Relaxed surfaces of ZrCo3B2 (P6/mmm)

Miller indices refer to the conventional cell with roughly a = 4.8 Å, c = 3.0 Å. A slab's termination, or an adsorbate's site, needn't be the most stable one. Unless it was free, the lattice is the bulk crystal's, which may come from another functional.

A (10-10) slab (12 B, 18 Co and 6 Zr atoms, net moment 3.2 μB), relaxed in r2SCAN with the first 12 atoms held:
36
Lattice="4.8382 0 0 0 6.0035 0 0 0 26.1734" pbc="T T F"
B 0 0 11.69
B 0 3.002 11.69
Co 1.21 1.501 12.388
Co 3.629 1.501 12.388
Co 1.21 4.503 12.388
Co 3.629 4.503 12.388
B 2.419 0 13.087
B 2.419 3.002 13.087
Zr 0 0 14.483
Co 2.419 1.501 14.483
Zr 0 3.002 14.483
Co 2.419 4.503 14.483
B 2.8 0 7.932
B 2.038 3.002 7.932
Co 1.243 1.238 8.248
Co 3.595 1.763 8.248
Co 3.595 4.24 8.248
Co 1.243 4.765 8.248
B 4.485 0 8.502
B 0.353 3.002 8.502
Co 0 1.501 10.276
Co 0 4.503 10.276
Zr 2.435 0 10.39
Zr 2.404 3.002 10.39
B 2.416 0 15.861
B 2.422 3.002 15.861
Co 1.212 1.504 16.594
Co 3.627 1.498 16.594
Co 1.212 4.5 16.594
Co 3.627 4.506 16.594
B 0.003 0 17.435
B 4.835 3.002 17.435
Zr 2.422 0 18.477
Zr 2.416 3.002 18.477
Co 0 1.501 18.768
Co 0 4.503 18.768

A (11-21) slab (24 B, 36 Co and 12 Zr atoms, net moment 9.5 μB), relaxed in r2SCAN with the first 26 atoms held:
72
Lattice="7.7104 0 0 0 8.38 0 0 0 26.3014" pbc="T T F"
Co 4.325 0 11.267
Co 0.47 4.19 11.267
Zr 1.639 0 12.209
B 5.494 1.397 12.209
Co 3.566 2.095 12.209
Co 7.421 2.095 12.209
B 1.639 2.793 12.209
Zr 5.494 4.19 12.209
B 1.639 5.587 12.209
Co 3.566 6.285 12.209
Co 7.421 6.285 12.209
B 5.494 6.983 12.209
Co 6.662 0 13.151
Co 2.807 4.19 13.151
Zr 3.976 0 14.093
B 0.121 1.397 14.093
Co 2.048 2.095 14.093
Co 5.903 2.095 14.093
B 3.976 2.793 14.093
Zr 0.121 4.19 14.093
B 3.976 5.587 14.093
Co 2.048 6.285 14.093
Co 5.903 6.285 14.093
B 0.121 6.983 14.093
Co 1.289 0 15.034
Co 5.144 4.19 15.034
Co 0.087 0 7.737
B 1.135 1.633 8.32
B 4.989 2.463 8.28
B 4.989 5.917 8.28
B 1.135 6.747 8.32
Zr 4.546 0 8.476
Zr 0.607 4.19 8.496
Co 6.848 1.997 8.578
Co 3.035 2.282 8.577
Co 3.035 6.098 8.577
Co 6.848 6.383 8.578
Co 5.649 4.19 9.072
Co 2.057 0 9.282
B 3.176 1.419 10.319
Co 1.224 2.112 10.298
Co 5.1 2.108 10.322
B 6.983 2.905 10.322
B 6.983 5.475 10.322
Co 1.224 6.268 10.298
Co 5.1 6.272 10.322
B 3.176 6.961 10.319
Zr 6.972 0 10.385
Zr 3.081 4.19 10.427
Zr 6.389 0 15.875
Zr 2.497 4.19 15.916
B 2.486 1.285 15.979
Co 0.535 2.078 16.004
Co 4.37 2.082 15.979
B 6.293 2.771 15.982
B 6.293 5.609 15.982
Co 0.535 6.302 16.004
Co 4.37 6.298 15.979
B 2.486 7.095 15.979
Co 7.412 4.19 17.019
Co 3.821 0 17.229
Co 6.434 1.908 17.724
Co 2.622 2.193 17.723
Co 2.622 6.187 17.723
Co 6.434 6.472 17.724
Zr 1.152 0 17.806
Zr 4.923 4.19 17.825
B 4.48 1.727 18.021
B 0.624 2.557 17.982
B 0.624 5.823 17.982
B 4.48 6.653 18.021
Co 1.672 4.19 18.565

A (11-20) slab (20 B, 30 Co and 10 Zr atoms, net moment 2.8 μB), relaxed in r2SCAN with the first 24 atoms held:
60
Lattice="6.0035 0 0 0 8.38 0 0 0 25.886" pbc="T T F"
Co 1.501 2.095 11.129
Co 4.503 2.095 11.129
Co 1.501 6.285 11.129
Co 4.503 6.285 11.129
Zr 0 0 12.338
Zr 3.002 0 12.338
B 0 2.793 12.338
B 3.002 2.793 12.338
Co 1.501 4.19 12.338
Co 4.503 4.19 12.338
B 0 5.587 12.338
B 3.002 5.587 12.338
Co 1.501 2.095 13.548
Co 4.503 2.095 13.548
Co 1.501 6.285 13.548
Co 4.503 6.285 13.548
Co 1.501 0 14.757
Co 4.503 0 14.757
B 0 1.397 14.757
B 3.002 1.397 14.757
Zr 0 4.19 14.757
Zr 3.002 4.19 14.757
B 0 6.983 14.757
B 3.002 6.983 14.757
Co 1.236 4.19 7.642
Co 4.767 4.19 7.642
Zr 0 0 7.663
Zr 3.002 0 7.679
B 3.002 3.296 7.716
B 3.002 5.084 7.716
B 0 2.61 8.053
B 0 5.77 8.053
Co 1.74 2.066 8.641
Co 4.263 2.066 8.641
Co 1.74 6.314 8.641
Co 4.263 6.314 8.641
B 0 1.603 9.63
B 0 6.777 9.63
Co 1.284 0 9.907
Co 4.719 0 9.907
B 3.002 1.073 9.955
B 3.002 7.307 9.955
Zr 0 4.19 10.068
Zr 3.002 4.19 10.083
Co 1.501 2.145 15.973
Co 4.502 2.145 15.973
Co 1.501 6.235 15.973
Co 4.502 6.235 15.973
Zr 0 0 17.053
Zr 3.002 0 17.054
Co 1.502 4.19 17.315
Co 4.502 4.19 17.315
B 0 2.69 17.397
B 3.002 2.69 17.398
B 0 5.69 17.397
B 3.002 5.69 17.398
Co 1.501 1.771 18.394
Co 4.503 1.771 18.394
Co 1.501 6.61 18.394
Co 4.503 6.61 18.394

A (20-21) slab (24 B, 36 Co and 12 Zr atoms, net moment 7.8 μB), relaxed in r2SCAN:
72
Lattice="7.7104 0 0 -3.0359 9.1878 0 0 0 25.3078" pbc="T T F"
Zr 4.382 9.101 7.726
B 2.425 3.051 8.081
B 0.92 7.924 8.108
B 6.309 2.048 8.441
Co 5.058 0.418 8.487
Co 0.568 2.611 8.459
Co 4.35 2.68 8.501
Co 3.713 5.025 8.502
B 4.819 6.716 8.519
Co 2.813 7.234 8.484
Co -0.982 7.444 8.46
Zr 0.603 5.373 9.138
Zr 2.301 0.703 9.174
Co 6.369 3.417 9.854
Co 2.507 3.469 9.94
B 3.115 8.684 9.892
Co 5.761 5.736 10.009
Co -0.374 1.178 10.113
Co 1.17 8.001 10.082
Co -2.665 8.066 10.077
B 4.444 4.011 10.165
B -0.739 7.348 10.417
B 0.564 3.095 10.468
Zr 3.075 6.16 10.936
Zr 4.623 1.485 10.984
B -0.53 4.622 11.329
B 0.842 0.297 11.45
Co 1.966 1.956 11.739
B 3.343 3.666 11.783
Co 0.461 6.494 11.801
Co -0.28 8.817 11.808
Co 1.363 4.28 11.918
Co 5.268 4.273 11.925
Co 3.603 8.821 11.854
B 1.663 8.12 12.091
Zr -2.216 6.919 12.636
Zr -0.699 2.308 12.672
B 3.132 1.108 13.217
Co 3.433 4.947 13.389
Co -0.473 4.955 13.383
Co 1.192 0.407 13.453
Co 5.075 0.41 13.5
Co 4.334 2.734 13.507
B 1.452 5.562 13.525
Co 2.829 7.272 13.569
B 3.953 8.931 13.858
B 5.325 4.606 13.979
Zr 0.172 7.743 14.324
Zr 1.72 3.068 14.372
B 4.231 6.132 14.84
B 5.534 1.88 14.891
B 0.351 5.216 15.143
Co -0.25 1.162 15.23
Co 3.625 1.226 15.226
Co -2.541 8.05 15.195
Co -0.966 3.492 15.299
B 1.68 0.543 15.416
Co 2.288 5.759 15.368
Co -1.574 5.811 15.454
Zr 2.494 8.525 16.134
Zr 4.192 3.854 16.169
Co 5.777 1.784 16.847
Co 1.982 1.994 16.824
B -0.024 2.511 16.789
Co 1.083 4.203 16.806
Co 0.445 6.547 16.807
Co 4.227 6.617 16.848
Co -0.263 8.809 16.821
B -1.514 7.18 16.866
B 3.875 1.304 17.199
B 2.37 6.177 17.227
Zr 0.413 0.127 17.582
